Relaxed structures from a DFT study of these cases:
- 3-hexyne adsorbed on TiN(111), with a full layer of O in the places of the next N, and H on one O in three
- the reaction O-H* + hexyne → O-(hexyne·H)* (hexyne = 3-hexyne) on TiN(111), with a full layer of O in the places of the next N, and H on one O in three

They can include metastable forms and reference structures, such as a clean host or a free molecule. Learned potentials proposed many of the starting structures, and made any amorphous part.

A slab (C6H14N36O24Ti48), relaxed in r2SCAN+rVV10 with the first 48 atoms held:
128
Lattice="10.3475 0 0 -5.1737 8.9612 0 0 0 32.5" pbc="T T F"
O 1.725 0 6
O 6.898 0 6
O -0.862 1.494 6
O 4.312 1.494 6
O 1.725 2.987 6
O 6.898 2.987 6
O -0.862 4.481 6
O 4.312 4.481 6
O -3.449 5.974 6
O 1.725 5.974 6
O -0.862 7.468 6
O 4.312 7.468 6
Ti 3.449 0 6.95
Ti 8.623 0 6.95
Ti 0.862 1.494 6.95
Ti 6.036 1.494 6.95
Ti -1.725 2.987 6.95
Ti 3.449 2.987 6.95
Ti 0.862 4.481 6.95
Ti 6.036 4.481 6.95
Ti -1.725 5.974 6.95
Ti 3.449 5.974 6.95
Ti -4.312 7.468 6.95
Ti 0.862 7.468 6.95
N 0 0 8.17
N 5.174 0 8.17
N 2.587 1.494 8.17
N 7.761 1.494 8.17
N 0 2.987 8.17
N 5.174 2.987 8.17
N -2.587 4.481 8.17
N 2.587 4.481 8.17
N 0 5.974 8.17
N 5.174 5.974 8.17
N -2.587 7.468 8.17
N 2.587 7.468 8.17
Ti 1.725 0 9.389
Ti 6.898 0 9.389
Ti -0.862 1.494 9.389
Ti 4.312 1.494 9.389
Ti 1.725 2.987 9.389
Ti 6.898 2.987 9.389
Ti -0.862 4.481 9.389
Ti 4.312 4.481 9.389
Ti -3.449 5.974 9.389
Ti 1.725 5.974 9.389
Ti -0.862 7.468 9.389
Ti 4.312 7.468 9.389
N 0.86 1.496 10.612
N 6.034 1.496 10.614
N -1.72 2.986 10.613
N 3.453 2.987 10.611
N 0.86 4.477 10.613
N 6.034 4.477 10.611
N -1.727 5.977 10.612
N 3.447 5.978 10.613
N -4.308 7.467 10.612
N 0.866 7.467 10.613
N -1.727 8.957 10.612
N 3.446 8.956 10.612
Ti 2.585 1.495 11.832
Ti 7.76 1.492 11.836
Ti 5.174 2.989 11.849
Ti 2.588 4.479 11.835
Ti 7.76 4.476 11.832
Ti -0.002 5.974 11.834
Ti 5.172 5.974 11.834
Ti 0.001 8.959 11.834
Ti 5.173 8.958 11.833
Ti 0.001 2.986 11.851
Ti -2.587 7.468 11.85
Ti 2.586 7.468 11.852
N -0.857 1.502 13.067
N 4.316 1.502 13.067
N 1.712 2.988 13.066
N 6.885 2.984 13.066
N -0.857 4.469 13.067
N 4.316 4.469 13.067
N -3.445 5.983 13.064
N 1.73 5.983 13.069
N -0.874 7.467 13.065
N 4.299 7.466 13.07
N -3.445 8.949 13.064
N 1.731 8.949 13.069
Ti 3.484 0.059 14.248
Ti 0.903 1.424 14.242
Ti 6.076 1.42 14.25
Ti 3.366 2.986 14.247
Ti 8.542 2.985 14.248
Ti 0.901 4.549 14.25
Ti 6.076 4.549 14.242
Ti -1.689 5.911 14.248
Ti 8.664 0.067 14.251
Ti 3.492 5.904 14.252
Ti 0.777 7.467 14.252
Ti 5.962 7.466 14.258
O 0 0 15.269
O 5.169 0.001 15.272
O 2.587 1.492 15.265
O 7.76 1.492 15.271
O 2.586 4.477 15.27
O 7.759 4.478 15.265
O -0.002 5.971 15.27
O 5.177 5.968 15.272
O -0.001 2.984 15.382
O 5.173 2.986 15.383
O -2.588 7.466 15.368
O 2.585 7.466 15.384
H 0.001 2.976 16.346
H 5.174 2.99 16.345
H 2.58 7.469 16.346
H -2.586 7.466 16.352
H 0.808 0.902 17.44
H -0.836 5.039 17.417
H 3.324 0.862 17.477
H 7 5.107 17.458
H 1.51 2.324 18.248
H -1.546 3.623 18.227
C 2.741 0.551 18.35
C 1.373 1.242 18.309
C -1.4 4.705 18.289
C -2.763 5.405 18.335
C -2.653 6.856 18.349
C -2.536 8.06 18.352
H 3.299 0.869 19.236
H 0.794 1.015 19.205
H -0.817 4.927 19.184
H 7.023 5.083 19.218

A slab (C6H14N36O24Ti48), relaxed in r2SCAN+rVV10 with the first 48 atoms held:
128
Lattice="10.3475 0 0 -5.1737 8.9612 0 0 0 32.5" pbc="T T F"
O 1.725 0 6
O 6.898 0 6
O -0.862 1.494 6
O 4.312 1.494 6
O 1.725 2.987 6
O 6.898 2.987 6
O -0.862 4.481 6
O 4.312 4.481 6
O -3.449 5.974 6
O 1.725 5.974 6
O -0.862 7.468 6
O 4.312 7.468 6
Ti 3.449 0 6.95
Ti 8.623 0 6.95
Ti 0.862 1.494 6.95
Ti 6.036 1.494 6.95
Ti -1.725 2.987 6.95
Ti 3.449 2.987 6.95
Ti 0.862 4.481 6.95
Ti 6.036 4.481 6.95
Ti -1.725 5.974 6.95
Ti 3.449 5.974 6.95
Ti -4.312 7.468 6.95
Ti 0.862 7.468 6.95
N 0 0 8.17
N 5.174 0 8.17
N 2.587 1.494 8.17
N 7.761 1.494 8.17
N 0 2.987 8.17
N 5.174 2.987 8.17
N -2.587 4.481 8.17
N 2.587 4.481 8.17
N 0 5.974 8.17
N 5.174 5.974 8.17
N -2.587 7.468 8.17
N 2.587 7.468 8.17
Ti 1.725 0 9.389
Ti 6.898 0 9.389
Ti -0.862 1.494 9.389
Ti 4.312 1.494 9.389
Ti 1.725 2.987 9.389
Ti 6.898 2.987 9.389
Ti -0.862 4.481 9.389
Ti 4.312 4.481 9.389
Ti -3.449 5.974 9.389
Ti 1.725 5.974 9.389
Ti -0.862 7.468 9.389
Ti 4.312 7.468 9.389
N 0.86 1.497 10.613
N 6.034 1.496 10.613
N -1.72 2.987 10.613
N 3.453 2.986 10.612
N 0.859 4.476 10.613
N 6.034 4.477 10.611
N -1.727 5.977 10.613
N 3.447 5.977 10.613
N -4.307 7.467 10.613
N 0.866 7.467 10.612
N -1.727 8.958 10.612
N 3.447 8.956 10.611
Ti 2.584 1.494 11.835
Ti 7.762 1.491 11.834
Ti 2.586 4.479 11.832
Ti 7.759 4.479 11.834
Ti -0.001 5.973 11.835
Ti 5.174 5.974 11.833
Ti 2.588 7.467 11.849
Ti 0 8.959 11.832
Ti 5.173 8.959 11.833
Ti 0 2.987 11.853
Ti 5.173 2.987 11.85
Ti -2.586 7.468 11.851
N -0.855 1.502 13.068
N 4.314 1.503 13.065
N 1.713 2.987 13.07
N 6.887 2.986 13.063
N -0.857 4.468 13.068
N 4.317 4.468 13.065
N -3.444 5.982 13.069
N 1.729 5.983 13.066
N -0.876 7.466 13.069
N 4.298 7.468 13.066
N -3.444 8.949 13.068
N 1.73 8.949 13.066
Ti 8.663 0.068 14.249
Ti 0.903 1.42 14.25
Ti 6.069 1.431 14.243
Ti 8.541 2.984 14.247
Ti 0.903 4.548 14.249
Ti 3.488 5.905 14.239
Ti 0.778 7.466 14.247
Ti 5.954 7.465 14.249
Ti 3.49 0.07 14.251
Ti 3.374 2.985 14.258
Ti 6.074 4.54 14.252
Ti -1.686 5.899 14.252
O 2.586 1.489 15.269
O 7.756 1.488 15.264
O 2.588 4.481 15.272
O 7.758 4.476 15.271
O 0 5.973 15.271
O 5.169 5.968 15.264
O 0.001 8.959 15.271
O 5.17 8.957 15.272
O 0 2.984 15.384
O 5.175 2.985 15.364
O -2.589 7.467 15.384
O 2.586 7.465 15.384
H 0.016 2.985 16.346
H 5.21 2.993 16.348
H -2.577 7.485 16.347
H 2.584 7.458 16.347
H 6.291 0.801 17.386
H 3.816 4.969 17.362
H 8.287 2.317 17.64
H 6.072 6.034 17.66
C 6.483 1.348 18.316
C 5.682 2.562 18.32
C 5.062 3.601 18.319
C 4.367 4.879 18.304
H 8.564 0.729 18.361
C 7.981 1.648 18.443
H 4.791 7.007 18.388
C 5.331 6.06 18.458
H 6.155 0.698 19.134
H 3.62 4.89 19.105
H 8.202 2.12 19.401
H 5.844 6.022 19.42

A slab (C6H14N36O24Ti48), relaxed in r2SCAN+rVV10 with the first 48 atoms held:
128
Lattice="10.3475 0 0 -5.1737 8.9612 0 0 0 32.5" pbc="T T F"
O 1.725 0 6
O 6.898 0 6
O -0.862 1.494 6
O 4.312 1.494 6
O 1.725 2.987 6
O 6.898 2.987 6
O -0.862 4.481 6
O 4.312 4.481 6
O -3.449 5.974 6
O 1.725 5.974 6
O -0.862 7.468 6
O 4.312 7.468 6
Ti 3.449 0 6.95
Ti 8.623 0 6.95
Ti 0.862 1.494 6.95
Ti 6.036 1.494 6.95
Ti -1.725 2.987 6.95
Ti 3.449 2.987 6.95
Ti 0.862 4.481 6.95
Ti 6.036 4.481 6.95
Ti -1.725 5.974 6.95
Ti 3.449 5.974 6.95
Ti -4.312 7.468 6.95
Ti 0.862 7.468 6.95
N 0 0 8.17
N 5.174 0 8.17
N 2.587 1.494 8.17
N 7.761 1.494 8.17
N 0 2.987 8.17
N 5.174 2.987 8.17
N -2.587 4.481 8.17
N 2.587 4.481 8.17
N 0 5.974 8.17
N 5.174 5.974 8.17
N -2.587 7.468 8.17
N 2.587 7.468 8.17
Ti 1.725 0 9.389
Ti 6.898 0 9.389
Ti -0.862 1.494 9.389
Ti 4.312 1.494 9.389
Ti 1.725 2.987 9.389
Ti 6.898 2.987 9.389
Ti -0.862 4.481 9.389
Ti 4.312 4.481 9.389
Ti -3.449 5.974 9.389
Ti 1.725 5.974 9.389
Ti -0.862 7.468 9.389
Ti 4.312 7.468 9.389
N 0.86 1.497 10.612
N 6.033 1.498 10.613
N -1.721 2.987 10.613
N 3.454 2.987 10.613
N 0.86 4.476 10.612
N 6.034 4.476 10.612
N -1.727 5.977 10.612
N 3.447 5.977 10.613
N -4.308 7.467 10.612
N 0.866 7.467 10.612
N -1.727 8.957 10.611
N 3.446 8.957 10.612
Ti 5.173 0 11.833
Ti 2.586 1.492 11.833
Ti 7.759 1.492 11.835
Ti 0.001 2.987 11.85
Ti 2.587 4.479 11.834
Ti 7.76 4.479 11.834
Ti -0.001 5.971 11.831
Ti 5.172 5.973 11.834
Ti 2.586 7.468 11.849
Ti 5.173 8.959 11.832
Ti 5.174 2.988 11.852
Ti -2.588 7.468 11.85
N -0.858 1.503 13.065
N 4.316 1.501 13.069
N 1.711 2.987 13.066
N 6.884 2.986 13.069
N -0.857 4.47 13.067
N 4.318 4.468 13.069
N -3.445 5.982 13.066
N 1.731 5.982 13.066
N -0.876 7.467 13.064
N 4.299 7.466 13.067
N -3.443 8.95 13.065
N 1.731 8.95 13.066
Ti 8.663 0.07 14.247
Ti 0.9 1.424 14.241
Ti 3.367 2.985 14.248
Ti 8.541 2.985 14.249
Ti 0.901 4.549 14.249
Ti -1.691 5.91 14.248
Ti 3.49 5.901 14.249
Ti 0.781 7.468 14.241
Ti 5.965 7.465 14.248
Ti 3.485 0.062 14.259
Ti 6.075 1.42 14.25
Ti 6.075 4.551 14.254
O 2.584 1.491 15.268
O 7.761 1.49 15.27
O -2.587 4.479 15.269
O 2.583 4.479 15.27
O 0 5.973 15.264
O 5.171 5.976 15.271
O -0.001 8.954 15.272
O 5.171 8.96 15.266
O 0 2.985 15.382
O 5.171 2.984 15.384
O -2.588 7.467 15.368
O 2.585 7.466 15.382
H 0.006 2.975 16.345
H 5.163 2.979 16.346
H 2.584 7.466 16.344
H -2.586 7.474 16.353
H 1.441 1.319 17.43
H -1.364 4.779 17.424
H -0.148 6.978 17.442
H 5.376 8.095 17.5
H 0.22 4.677 18.224
C 0.879 1.01 18.313
H -0.125 1.443 18.272
C -0.785 5.102 18.291
C -0.695 6.632 18.325
C -1.999 7.278 18.346
C -3.094 7.791 18.355
C -4.396 8.442 18.364
H 1.388 1.398 19.197
H -1.266 4.719 19.191
H -0.125 6.957 19.202
H 5.404 8.129 19.259

A slab (C6H14N36O24Ti48), relaxed in r2SCAN+rVV10 with the first 48 atoms held:
128
Lattice="10.3475 0 0 -5.1737 8.9612 0 0 0 32.5" pbc="T T F"
O 1.725 0 6
O 6.898 0 6
O -0.862 1.494 6
O 4.312 1.494 6
O 1.725 2.987 6
O 6.898 2.987 6
O -0.862 4.481 6
O 4.312 4.481 6
O -3.449 5.974 6
O 1.725 5.974 6
O -0.862 7.468 6
O 4.312 7.468 6
Ti 3.449 0 6.95
Ti 8.623 0 6.95
Ti 0.862 1.494 6.95
Ti 6.036 1.494 6.95
Ti -1.725 2.987 6.95
Ti 3.449 2.987 6.95
Ti 0.862 4.481 6.95
Ti 6.036 4.481 6.95
Ti -1.725 5.974 6.95
Ti 3.449 5.974 6.95
Ti -4.312 7.468 6.95
Ti 0.862 7.468 6.95
N 0 0 8.17
N 5.174 0 8.17
N 2.587 1.494 8.17
N 7.761 1.494 8.17
N 0 2.987 8.17
N 5.174 2.987 8.17
N -2.587 4.481 8.17
N 2.587 4.481 8.17
N 0 5.974 8.17
N 5.174 5.974 8.17
N -2.587 7.468 8.17
N 2.587 7.468 8.17
Ti 1.725 0 9.389
Ti 6.898 0 9.389
Ti -0.862 1.494 9.389
Ti 4.312 1.494 9.389
Ti 1.725 2.987 9.389
Ti 6.898 2.987 9.389
Ti -0.862 4.481 9.389
Ti 4.312 4.481 9.389
Ti -3.449 5.974 9.389
Ti 1.725 5.974 9.389
Ti -0.862 7.468 9.389
Ti 4.312 7.468 9.389
N 0.86 1.497 10.611
N 6.034 1.497 10.615
N -1.72 2.987 10.613
N 3.454 2.986 10.612
N 0.86 4.476 10.613
N 6.034 4.476 10.612
N -1.727 5.976 10.612
N 3.447 5.978 10.613
N -4.307 7.467 10.612
N 0.866 7.468 10.612
N -1.727 8.957 10.612
N 3.446 8.957 10.611
Ti 2.586 1.493 11.833
Ti 7.76 1.493 11.836
Ti 2.588 4.479 11.833
Ti 7.758 4.477 11.835
Ti -0.001 5.974 11.831
Ti 5.173 5.974 11.835
Ti -2.586 7.466 11.849
Ti 0 8.959 11.834
Ti 5.173 8.958 11.83
Ti 0 2.987 11.853
Ti 5.173 2.988 11.852
Ti 2.588 7.469 11.85
N -0.859 1.502 13.066
N 4.317 1.504 13.068
N 1.714 2.987 13.064
N 6.888 2.985 13.072
N -0.858 4.467 13.066
N 4.318 4.469 13.069
N -3.445 5.983 13.066
N 1.729 5.982 13.066
N -0.876 7.468 13.066
N 4.297 7.466 13.066
N -3.443 8.949 13.065
N 1.73 8.95 13.068
Ti 3.488 0.072 14.25
Ti 8.662 0.067 14.249
Ti 0.898 1.432 14.241
Ti 0.897 4.539 14.247
Ti -1.686 5.902 14.242
Ti 3.489 5.903 14.249
Ti 0.779 7.466 14.246
Ti 5.954 7.465 14.245
Ti 6.077 1.421 14.25
Ti 3.365 2.986 14.252
Ti 8.548 2.984 14.264
Ti 6.078 4.549 14.251
O 2.584 1.489 15.27
O 7.76 1.488 15.27
O -2.585 4.482 15.273
O 2.584 4.48 15.268
O -0.002 5.973 15.266
O 5.173 5.973 15.27
O -0.003 8.956 15.271
O 5.172 8.958 15.266
O 0.004 2.983 15.366
O 5.172 2.986 15.383
O -2.59 7.466 15.383
O 2.585 7.467 15.381
H 0.087 2.96 16.346
H 5.172 2.99 16.345
H -2.591 7.462 16.345
H 2.567 7.469 16.344
H 0.658 0.503 17.381
H 1.825 5.586 17.398
H -0.66 5.167 17.47
H 2.17 0.935 18.148
H 0.915 6.902 18.179
C 1.082 0.985 18.268
C 0.681 2.384 18.28
C 0.334 3.542 18.319
C -0.016 4.954 18.33
C 1.222 5.857 18.266
H -0.602 5.174 19.228
H 1.834 5.743 19.162
C 0.646 0.236 19.53
H -4.216 8.153 19.476
H 9.909 0.264 19.637
H 1.084 0.682 20.423

A slab (C6H14N36O24Ti48), relaxed in r2SCAN+rVV10 with the first 48 atoms held:
128
Lattice="10.3475 0 0 -5.1737 8.9612 0 0 0 32.5" pbc="T T F"
O 1.725 0 6
O 6.898 0 6
O -0.862 1.494 6
O 4.312 1.494 6
O 1.725 2.987 6
O 6.898 2.987 6
O -0.862 4.481 6
O 4.312 4.481 6
O -3.449 5.974 6
O 1.725 5.974 6
O -0.862 7.468 6
O 4.312 7.468 6
Ti 3.449 0 6.95
Ti 8.623 0 6.95
Ti 0.862 1.494 6.95
Ti 6.036 1.494 6.95
Ti -1.725 2.987 6.95
Ti 3.449 2.987 6.95
Ti 0.862 4.481 6.95
Ti 6.036 4.481 6.95
Ti -1.725 5.974 6.95
Ti 3.449 5.974 6.95
Ti -4.312 7.468 6.95
Ti 0.862 7.468 6.95
N 0 0 8.17
N 5.174 0 8.17
N 2.587 1.494 8.17
N 7.761 1.494 8.17
N 0 2.987 8.17
N 5.174 2.987 8.17
N -2.587 4.481 8.17
N 2.587 4.481 8.17
N 0 5.974 8.17
N 5.174 5.974 8.17
N -2.587 7.468 8.17
N 2.587 7.468 8.17
Ti 1.725 0 9.389
Ti 6.898 0 9.389
Ti -0.862 1.494 9.389
Ti 4.312 1.494 9.389
Ti 1.725 2.987 9.389
Ti 6.898 2.987 9.389
Ti -0.862 4.481 9.389
Ti 4.312 4.481 9.389
Ti -3.449 5.974 9.389
Ti 1.725 5.974 9.389
Ti -0.862 7.468 9.389
Ti 4.312 7.468 9.389
N 0.86 1.496 10.612
N 6.034 1.497 10.613
N -1.719 2.986 10.612
N 3.453 2.986 10.612
N 0.86 4.476 10.612
N 6.033 4.477 10.61
N -1.727 5.977 10.61
N 3.447 5.978 10.612
N -4.308 7.467 10.612
N 0.866 7.468 10.612
N -1.727 8.957 10.612
N 3.447 8.957 10.611
Ti 5.175 0 11.832
Ti 2.585 1.492 11.836
Ti 7.76 1.491 11.834
Ti 5.173 2.989 11.849
Ti 2.587 4.48 11.833
Ti 7.76 4.477 11.83
Ti -0.002 5.972 11.829
Ti 5.172 5.973 11.832
Ti -2.587 7.468 11.849
Ti 2.587 7.469 11.848
Ti -5.173 8.958 11.835
Ti 0.002 2.986 11.851
N -0.856 1.501 13.068
N 4.315 1.502 13.069
N 1.712 2.986 13.068
N 6.885 2.984 13.064
N -0.857 4.468 13.064
N 4.315 4.468 13.066
N -3.445 5.983 13.064
N 1.73 5.982 13.063
N -0.876 7.467 13.063
N 4.301 7.467 13.069
N -3.444 8.95 13.069
N 1.732 8.951 13.066
Ti 6.074 1.422 14.247
Ti 8.542 2.984 14.246
Ti 0.9 4.549 14.245
Ti 6.075 4.547 14.24
Ti -1.689 5.907 14.248
Ti 3.489 5.905 14.247
Ti 0.782 7.465 14.237
Ti 3.48 0.064 14.257
Ti 8.661 0.068 14.253
Ti 0.902 1.421 14.253
Ti 3.367 2.989 14.251
Ti 5.965 7.47 14.257
O 2.587 1.493 15.269
O 7.758 1.493 15.27
O 2.583 4.482 15.27
O 7.758 4.48 15.263
O -0.002 5.975 15.263
O 5.172 5.969 15.267
O 0 8.958 15.267
O 5.17 8.958 15.27
O -0.003 2.988 15.382
O 5.174 2.988 15.38
O -2.582 7.459 15.375
O 2.582 7.464 15.382
H -0.007 2.99 16.345
H 5.196 3.005 16.343
H -2.502 7.361 16.349
H 2.558 7.444 16.345
H 5.815 6.135 17.434
H -0.094 8.202 17.39
H 6.995 3.934 17.525
H 0.914 5.926 17.543
C 6.386 5.852 18.324
C -2.653 6.488 18.282
C -1.557 6.999 18.27
C -0.234 7.605 18.297
H 5.459 3.901 18.437
C 6.467 4.323 18.397
C 0.898 6.578 18.417
H 1.861 7.09 18.501
H -0.191 8.304 19.14
H 5.835 6.238 19.188
H 7 3.999 19.292
H 0.777 5.961 19.308

A slab (C6H14N36O24Ti48), relaxed in r2SCAN+rVV10 with the first 48 atoms held:
128
Lattice="10.3475 0 0 -5.1737 8.9612 0 0 0 32.5" pbc="T T F"
O 1.725 0 6
O 6.898 0 6
O -0.862 1.494 6
O 4.312 1.494 6
O 1.725 2.987 6
O 6.898 2.987 6
O -0.862 4.481 6
O 4.312 4.481 6
O -3.449 5.974 6
O 1.725 5.974 6
O -0.862 7.468 6
O 4.312 7.468 6
Ti 3.449 0 6.95
Ti 8.623 0 6.95
Ti 0.862 1.494 6.95
Ti 6.036 1.494 6.95
Ti -1.725 2.987 6.95
Ti 3.449 2.987 6.95
Ti 0.862 4.481 6.95
Ti 6.036 4.481 6.95
Ti -1.725 5.974 6.95
Ti 3.449 5.974 6.95
Ti -4.312 7.468 6.95
Ti 0.862 7.468 6.95
N 0 0 8.17
N 5.174 0 8.17
N 2.587 1.494 8.17
N 7.761 1.494 8.17
N 0 2.987 8.17
N 5.174 2.987 8.17
N -2.587 4.481 8.17
N 2.587 4.481 8.17
N 0 5.974 8.17
N 5.174 5.974 8.17
N -2.587 7.468 8.17
N 2.587 7.468 8.17
Ti 1.725 0 9.389
Ti 6.898 0 9.389
Ti -0.862 1.494 9.389
Ti 4.312 1.494 9.389
Ti 1.725 2.987 9.389
Ti 6.898 2.987 9.389
Ti -0.862 4.481 9.389
Ti 4.312 4.481 9.389
Ti -3.449 5.974 9.389
Ti 1.725 5.974 9.389
Ti -0.862 7.468 9.389
Ti 4.312 7.468 9.389
N 0.86 1.497 10.612
N 6.034 1.497 10.612
N -1.721 2.987 10.612
N 3.453 2.987 10.612
N 0.86 4.476 10.612
N 6.034 4.476 10.612
N -1.727 5.978 10.612
N 3.447 5.977 10.612
N -4.308 7.467 10.613
N 0.867 7.467 10.612
N -1.727 8.957 10.611
N 3.447 8.956 10.612
Ti 2.584 1.492 11.831
Ti 7.76 1.491 11.833
Ti -0.001 2.987 11.85
Ti -2.586 4.48 11.833
Ti 2.587 4.479 11.833
Ti -0.002 5.973 11.833
Ti 5.172 5.972 11.835
Ti -2.587 7.469 11.85
Ti -5.174 8.96 11.834
Ti 0.001 8.958 11.832
Ti 5.174 2.987 11.851
Ti 2.588 7.467 11.851
N -0.857 1.503 13.067
N 4.317 1.501 13.063
N 1.713 2.986 13.066
N 6.886 2.987 13.066
N -0.855 4.469 13.066
N 4.317 4.469 13.067
N -3.446 5.981 13.068
N 1.73 5.983 13.068
N -0.875 7.466 13.065
N 4.298 7.467 13.068
N -3.444 8.949 13.066
N 1.73 8.95 13.068
Ti 3.489 0.067 14.242
Ti 0.903 1.422 14.246
Ti 3.377 2.988 14.248
Ti 8.542 2.986 14.246
Ti 0.902 4.55 14.248
Ti -1.684 5.904 14.245
Ti 0.779 7.469 14.249
Ti 5.953 7.467 14.249
Ti 8.662 0.069 14.251
Ti 6.073 1.428 14.252
Ti 6.068 4.543 14.258
Ti 3.49 5.902 14.251
O -0.001 0.001 15.271
O 5.168 -0.001 15.267
O 2.585 1.49 15.264
O 7.76 1.493 15.27
O -2.587 4.482 15.268
O 2.584 4.477 15.269
O -0.001 5.972 15.269
O 5.174 5.974 15.27
O 0.002 2.986 15.384
O 5.172 2.981 15.367
O -2.588 7.467 15.382
O 2.584 7.466 15.383
H 5.202 2.891 16.347
H 0.026 2.99 16.346
H -2.588 7.455 16.344
H 2.578 7.466 16.346
H 3.371 0.962 17.465
H 2.491 3.309 17.464
H 7.427 3.915 17.54
H 7.99 2.283 17.775
C 7.361 3.062 18.223
C 3.51 1.603 18.341
C 4.86 2.144 18.3
C 5.989 2.576 18.251
H 1.436 2.197 18.358
C 2.418 2.677 18.35
H 3.417 0.964 19.226
H 2.498 3.311 19.235
H -1.433 3.802 19.537
C 7.885 3.447 19.608
H 7.278 4.241 20.044
H 7.861 2.593 20.286

A slab (C6H14N36O24Ti48), relaxed in r2SCAN+rVV10 with the first 48 atoms held:
128
Lattice="10.3475 0 0 -5.1737 8.9612 0 0 0 32.5" pbc="T T F"
O 1.725 0 6
O 6.898 0 6
O -0.862 1.494 6
O 4.311 1.494 6
O 1.725 2.987 6
O 6.898 2.987 6
O -0.862 4.481 6
O 4.311 4.481 6
O -3.449 5.974 6
O 1.725 5.974 6
O -0.862 7.468 6
O 4.312 7.468 6
Ti 3.449 0 6.95
Ti 8.623 0 6.95
Ti 0.862 1.494 6.95
Ti 6.036 1.494 6.95
Ti -1.725 2.987 6.95
Ti 3.449 2.987 6.95
Ti 0.862 4.481 6.95
Ti 6.036 4.481 6.95
Ti -1.725 5.974 6.95
Ti 3.449 5.974 6.95
Ti -4.311 7.468 6.95
Ti 0.862 7.468 6.95
N 0 0 8.17
N 5.174 0 8.17
N 2.587 1.494 8.17
N 7.761 1.494 8.17
N 0 2.987 8.17
N 5.174 2.987 8.17
N -2.587 4.481 8.17
N 2.587 4.481 8.17
N 0 5.974 8.17
N 5.174 5.974 8.17
N -2.587 7.468 8.17
N 2.587 7.468 8.17
Ti 1.725 0 9.389
Ti 6.898 0 9.389
Ti -0.862 1.494 9.389
Ti 4.311 1.494 9.389
Ti 1.725 2.987 9.389
Ti 6.898 2.987 9.389
Ti -0.862 4.481 9.389
Ti 4.311 4.481 9.389
Ti -3.449 5.974 9.389
Ti 1.725 5.974 9.389
Ti -0.862 7.468 9.389
Ti 4.312 7.468 9.389
N 0.86 1.496 10.612
N 6.032 1.495 10.612
N -1.721 2.988 10.612
N 3.452 2.985 10.611
N 0.858 4.478 10.613
N 6.034 4.478 10.611
N -1.727 5.979 10.613
N 3.449 5.979 10.612
N -4.306 7.467 10.613
N 0.866 7.467 10.612
N -1.727 8.955 10.613
N 3.449 8.956 10.613
Ti 2.585 1.49 11.835
Ti 7.759 1.492 11.83
Ti 0.001 2.983 11.843
Ti 5.176 2.991 11.84
Ti -2.586 4.482 11.836
Ti 2.588 4.481 11.828
Ti -0.005 5.976 11.84
Ti 5.175 5.976 11.839
Ti 2.582 7.467 11.845
Ti -5.17 8.958 11.84
Ti -0.002 8.957 11.837
Ti -2.587 7.467 11.853
N -0.856 1.503 13.065
N 4.314 1.498 13.064
N 1.708 2.988 13.062
N 6.884 2.982 13.059
N -0.859 4.473 13.068
N 4.315 4.468 13.059
N -3.443 5.987 13.071
N 1.73 5.985 13.067
N -0.877 7.465 13.072
N 4.306 7.468 13.071
N -3.444 8.946 13.072
N 1.732 8.946 13.066
Ti 8.665 0.066 14.249
Ti 0.899 1.422 14.249
Ti 6.075 1.419 14.245
Ti 3.367 2.989 14.237
Ti 8.541 2.984 14.242
Ti 0.9 4.55 14.248
Ti 6.07 4.54 14.23
Ti 3.489 5.904 14.244
Ti 3.476 0.043 14.254
Ti -1.697 5.921 14.265
Ti 0.78 7.467 14.254
Ti 5.974 7.464 14.273
O 2.582 1.513 15.244
O 7.754 4.463 15.249
O -0.001 0.001 15.269
O 5.178 0.004 15.259
O 7.759 1.491 15.262
O 2.586 4.478 15.261
O 0.002 5.97 15.268
O 5.166 5.962 15.261
O -0.004 2.986 15.382
O 5.17 2.984 15.377
O 2.588 7.464 15.382
O -2.567 7.466 15.511
H -0.005 2.967 16.345
H 5.178 2.992 16.34
H 2.588 7.458 16.344
H 6.677 5.682 16.941
C -2.584 7.509 16.925
H 3.342 0.491 16.98
H -1.198 5.167 17.328
C -3.049 6.26 17.616
C -2.172 8.606 17.56
C -1.89 5.404 18.136
H -3.691 6.552 18.452
H -2.262 4.468 18.56
H 2.395 1.948 18.872
H -1.33 5.935 18.909
C -2.206 8.82 19.038
H 1.038 0.847 19.096
H 3.984 0.064 19.396
C 2.069 1.046 19.395
H -2.542 7.927 19.567
H 2.084 1.251 20.467
